Relaxed surfaces of GaYBaTaN3 (P21/m)

Miller indices refer to the conventional cell with roughly a = 7.9 Å, b = 4.1 Å, c = 15.2 Å, beta = 94.3°. A slab's termination, or an adsorbate's site, needn't be the most stable one. Unless it was free, the lattice is the bulk crystal's, which may come from another functional.

A (001) slab with Ba4N12Ta4Y4 beyond the crystal's formula (Ba8Ga4N24Ta8Y8), relaxed in r2SCAN:
52
Lattice="4.1276 0 0 0 7.9291 0 0 0 41.166" pbc="T T F"
Y 1.032 0.01 8.107
Y 1.032 3.974 8.107
N 3.096 0.01 9.068
N 3.096 3.974 9.068
N 1.032 1.992 9.219
N 1.032 5.957 9.218
Ta 3.096 1.992 9.693
Ta 3.096 5.956 9.692
N 3.096 1.991 11.558
N 3.096 5.956 11.557
Ba 1.032 0.011 11.821
Ba 1.032 3.973 11.822
Ba 3.096 1.991 14.6
N 1.032 3.992 14.595
Ba 3.096 5.956 14.577
N 1.032 7.92 14.595
Ta 1.032 0.007 16.5
Ta 1.032 3.974 16.499
N 3.096 0.006 16.895
N 3.096 3.975 16.895
N 1.032 1.991 16.969
N 1.032 5.955 17.068
Y 3.096 1.991 18.203
Y 3.096 5.956 18.174
Ga 1.032 0.503 20.177
Ga 1.032 3.458 20.184
Ga 3.096 4.471 20.982
Ga 3.096 7.426 20.989
Y 1.032 1.974 22.992
Y 1.032 5.938 22.962
N 3.096 1.974 24.098
N 3.096 5.938 24.197
N 1.032 3.954 24.271
N 1.032 7.923 24.271
Ta 3.096 3.955 24.667
Ta 3.096 7.922 24.666
N 3.096 0.01 26.571
Ba 1.032 1.973 26.589
N 3.096 3.938 26.571
Ba 1.032 5.938 26.566
Ba 3.096 3.956 29.344
Ba 3.096 7.919 29.345
N 1.032 1.973 29.609
N 1.032 5.938 29.608
Ta 1.032 1.973 31.474
Ta 1.032 5.937 31.473
N 3.096 1.973 31.948
N 3.096 5.937 31.947
N 1.032 3.955 32.098
N 1.032 7.919 32.098
Y 3.096 3.955 33.059
Y 3.096 7.919 33.059

A (001) slab with Ba8N24Ta8Y6 beyond the crystal's formula (Ba16Ga8N48Ta16Y14), relaxed in r2SCAN:
102
Lattice="7.9291 0 0 0 8.2553 0 0 0 41.166" pbc="T T F"
Y 7.628 7.224 7.924
Y 7.628 3.096 8.039
Y 3.665 7.224 8.083
N 7.628 1.01 8.82
N 7.628 5.183 8.82
N 1.637 7.224 9.028
N 5.691 7.224 9.032
N 3.665 0.933 9.189
N 3.664 5.259 9.19
N 1.537 3.096 9.304
N 5.791 3.096 9.308
Ta 1.686 1.067 9.58
Ta 5.642 1.067 9.582
Ta 1.686 5.125 9.58
Ta 5.642 5.125 9.582
Ba 3.662 3.096 11.416
N 1.625 0.991 11.453
N 5.702 0.991 11.456
N 1.625 5.202 11.453
N 5.702 5.201 11.456
Ba 3.662 7.224 11.587
Ba 7.63 7.224 11.621
Ba 7.631 3.096 11.652
Ba 1.689 1.039 14.374
Ba 5.636 1.039 14.353
Ba 1.689 5.154 14.374
Ba 5.636 5.153 14.353
N 3.666 3.096 14.49
N 7.62 3.096 14.5
N 3.666 7.224 14.49
N 7.62 7.224 14.486
Ta 3.656 3.096 16.37
Ta 7.631 3.096 16.375
Ta 3.656 7.224 16.371
Ta 7.631 7.224 16.364
N 3.654 1.032 16.797
N 7.636 1.031 16.806
N 3.654 5.161 16.797
N 7.636 5.161 16.806
N 1.679 3.096 16.926
N 1.677 7.224 16.92
N 5.647 7.224 16.949
N 5.646 3.096 16.955
Y 5.627 1.031 18.01
Y 5.627 5.161 18.01
Y 1.679 1.031 18.072
Y 1.678 5.161 18.072
Ga 3.377 3.096 20.206
Ga 3.376 7.223 20.204
Ga 0.653 3.096 20.456
Ga 0.654 7.223 20.456
Ga 7.276 1.032 20.71
Ga 7.275 5.16 20.71
Ga 4.552 1.032 20.959
Ga 4.554 5.16 20.961
Y 6.25 3.097 23.094
Y 6.251 7.222 23.094
Y 2.302 3.097 23.156
Y 2.302 7.222 23.156
N 2.283 1.031 24.21
N 6.251 1.031 24.239
N 2.282 5.159 24.217
N 6.252 5.159 24.246
N 0.293 3.096 24.36
N 4.275 3.096 24.369
N 0.293 7.222 24.36
N 4.275 7.222 24.369
Ta 0.298 1.032 24.791
Ta 4.273 1.031 24.796
Ta 0.298 5.159 24.802
Ta 4.273 5.159 24.795
N 0.309 1.032 26.666
N 4.263 1.031 26.676
N 0.309 5.159 26.68
N 4.263 5.159 26.675
Ba 2.293 3.089 26.813
Ba 6.24 3.089 26.792
Ba 2.293 7.23 26.813
Ba 6.24 7.229 26.792
Ba 0.298 1.032 29.514
Ba 0.299 5.159 29.545
Ba 4.268 5.159 29.579
Ba 4.267 1.031 29.75
N 2.227 3.137 29.71
N 6.304 3.137 29.713
N 2.227 7.181 29.71
N 6.304 7.181 29.713
Ta 2.287 3.06 31.584
Ta 6.243 3.06 31.586
Ta 2.287 7.258 31.584
Ta 6.243 7.258 31.586
N 2.138 1.031 31.858
N 6.392 1.031 31.862
N 4.265 3.194 31.976
N 4.265 7.124 31.976
N 2.238 5.159 32.134
N 6.292 5.159 32.138
N 0.301 3.118 32.346
N 0.301 7.2 32.346
Y 0.301 1.032 33.127
Y 4.264 5.159 33.083
Y 0.302 5.159 33.242
